Relaxed surfaces of Pd2GaSn3 (R-3m)

Miller indices refer to the conventional cell with roughly a = 4.5 Å, c = 44.1 Å. A slab's termination, or an adsorbate's site, needn't be the most stable one. Unless it was free, the lattice is the bulk crystal's, which may come from another functional.

A (0001) slab (2 Ga, 4 Pd and 6 Sn atoms), relaxed in RPBE:
12
Lattice="4.5761 0 0 -2.288 3.963 0 0 0 27.4035" pbc="T T F"
Sn 0 0 7.205
Pd 0 2.642 8.265
Sn 2.288 1.321 9.071
Ga 0 2.642 10.929
Pd 2.288 1.321 11.807
Sn 0 0 12.732
Sn 2.288 1.321 14.672
Pd 0 0 15.596
Ga 0 2.642 16.474
Sn 0 0 18.332
Pd 0 2.642 19.139
Sn 2.288 1.321 20.198

A (0001) slab with C added as an adsorbate (1 C, 6 Ga, 12 Pd and 18 Sn atoms), relaxed in RPBE with the first 18 atoms held:
37
Lattice="0 7.926 0 -6.8641 3.963 0 0 0 27.4035" pbc="T T F"
Sn 0 0 5.955
Sn -2.288 3.963 5.955
Sn -4.576 7.926 5.955
Pd -4.576 2.642 7.015
Pd 0 2.642 7.015
Pd -2.288 6.605 7.015
Sn -2.288 1.321 7.821
Sn -4.576 5.284 7.821
Sn 0 5.284 7.821
Ga -4.576 2.642 9.679
Ga 0 2.642 9.679
Ga -2.288 6.605 9.679
Pd -2.288 1.321 10.557
Pd -4.576 5.284 10.557
Pd 0 5.284 10.557
Sn 0 0 11.482
Sn -2.288 3.963 11.482
Sn -4.576 7.926 11.482
Sn -2.266 1.309 13.433
Sn -4.598 5.272 13.433
Sn 0 5.318 13.463
Pd -2.292 3.955 14.324
Pd -4.572 7.918 14.324
Pd 0 0.022 14.422
Ga 0 2.666 15.138
Ga -4.534 2.624 15.243
Ga -2.33 6.587 15.243
Sn -2.333 3.998 17.071
Sn -4.531 7.961 17.071
Sn 0 7.783 17.151
Pd 0 2.818 17.738
Pd -4.481 2.615 17.974
Pd -2.383 6.578 17.974
C 0 1.235 19.018
Sn 0 5.3 19.033
Sn -4.669 5.116 19.359
Sn -2.195 9.079 19.359

A (0001) slab with C added as an adsorbate (1 C, 6 Ga, 12 Pd and 18 Sn atoms), relaxed in RPBE with the first 18 atoms held:
37
Lattice="0 7.926 0 -6.8641 3.963 0 0 0 27.4035" pbc="T T F"
Sn 0 0 5.955
Sn -2.288 3.963 5.955
Sn -4.576 7.926 5.955
Pd -4.576 2.642 7.015
Pd 0 2.642 7.015
Pd -2.288 6.605 7.015
Sn -2.288 1.321 7.821
Sn -4.576 5.284 7.821
Sn 0 5.284 7.821
Ga -4.576 2.642 9.679
Ga 0 2.642 9.679
Ga -2.288 6.605 9.679
Pd -2.288 1.321 10.557
Pd -4.576 5.284 10.557
Pd 0 5.284 10.557
Sn 0 0 11.482
Sn -2.288 3.963 11.482
Sn -4.576 7.926 11.482
Sn -2.286 1.334 13.431
Sn -4.578 5.297 13.431
Sn 0 5.323 13.47
Pd 0 0.048 14.29
Pd -2.28 3.992 14.363
Pd -4.584 7.955 14.363
Ga 0 2.682 15.213
Ga -4.426 2.616 15.288
Ga -2.438 6.579 15.288
Sn 0 7.658 16.948
Sn -2.119 3.994 17.169
Sn -4.745 7.957 17.169
Pd 0 2.377 17.806
Pd -4.466 2.665 17.938
Pd -2.398 6.628 17.938
C 0 0.805 19.215
Sn -4.593 5.209 19.283
Sn -2.271 9.172 19.283
Sn 0 6.442 19.672

A (0001) slab (6 Ga, 12 Pd and 18 Sn atoms), relaxed in RPBE with the first 18 atoms held:
36
Lattice="0 7.926 0 -6.8641 3.963 0 0 0 27.4035" pbc="T T F"
Sn 0 0 5.955
Sn -2.288 3.963 5.955
Sn -4.576 7.926 5.955
Pd -4.576 2.642 7.015
Pd 0 2.642 7.015
Pd -2.288 6.605 7.015
Sn -2.288 1.321 7.821
Sn -4.576 5.284 7.821
Sn 0 5.284 7.821
Ga -4.576 2.642 9.679
Ga 0 2.642 9.679
Ga -2.288 6.605 9.679
Pd -2.288 1.321 10.557
Pd -4.576 5.284 10.557
Pd 0 5.284 10.557
Sn 0 0 11.482
Sn -2.288 3.963 11.482
Sn -4.576 7.926 11.482
Sn -2.288 1.322 13.452
Sn -4.576 5.285 13.452
Sn 0 5.287 13.455
Pd 0 0.004 14.345
Pd -2.288 3.964 14.343
Pd -4.576 7.927 14.343
Ga -4.576 2.647 15.197
Ga 0 2.647 15.197
Ga -2.288 6.61 15.197
Sn 0 0.01 17.082
Sn -2.288 3.976 17.08
Sn -4.577 7.939 17.08
Pd -4.577 2.655 17.873
Pd 0 2.655 17.872
Pd -2.288 6.618 17.873
Sn -2.287 1.338 18.934
Sn -4.577 5.301 18.934
Sn 0 5.298 18.94

A (0001) slab with CH3 added as an adsorbate (1 C, 6 Ga, 3 H, 12 Pd and 18 Sn atoms), relaxed in RPBE with the first 18 atoms held:
40
Lattice="0 7.926 0 -6.8641 3.963 0 0 0 27.4035" pbc="T T F"
Sn 0 0 5.955
Sn -2.288 3.963 5.955
Sn -4.576 7.926 5.955
Pd -4.576 2.642 7.015
Pd 0 2.642 7.015
Pd -2.288 6.605 7.015
Sn -2.288 1.321 7.821
Sn -4.576 5.284 7.821
Sn 0 5.284 7.821
Ga -4.576 2.642 9.679
Ga 0 2.642 9.679
Ga -2.288 6.605 9.679
Pd -2.288 1.321 10.557
Pd -4.576 5.284 10.557
Pd 0 5.284 10.557
Sn 0 0 11.482
Sn -2.288 3.963 11.482
Sn -4.576 7.926 11.482
Sn -4.576 5.284 13.423
Sn -2.288 1.321 13.46
Sn 0 5.284 13.46
Pd -6.86 3.965 14.353
Pd -2.292 3.965 14.353
Pd -4.576 7.921 14.353
Ga -4.576 2.668 15.165
Ga -6.842 6.592 15.165
Ga -2.311 6.592 15.165
Sn -2.268 3.951 17.089
Sn -4.576 7.949 17.089
Sn -0.02 7.914 17.089
Pd -4.576 2.649 17.857
Pd -6.858 6.601 17.857
Pd -2.294 6.601 17.857
Sn -4.576 5.284 18.826
Sn -2.288 1.321 18.954
Sn 0 5.284 18.954
C -4.576 5.284 21.047
H -5.476 4.764 21.397
H -3.676 4.764 21.397
H -4.576 6.323 21.397
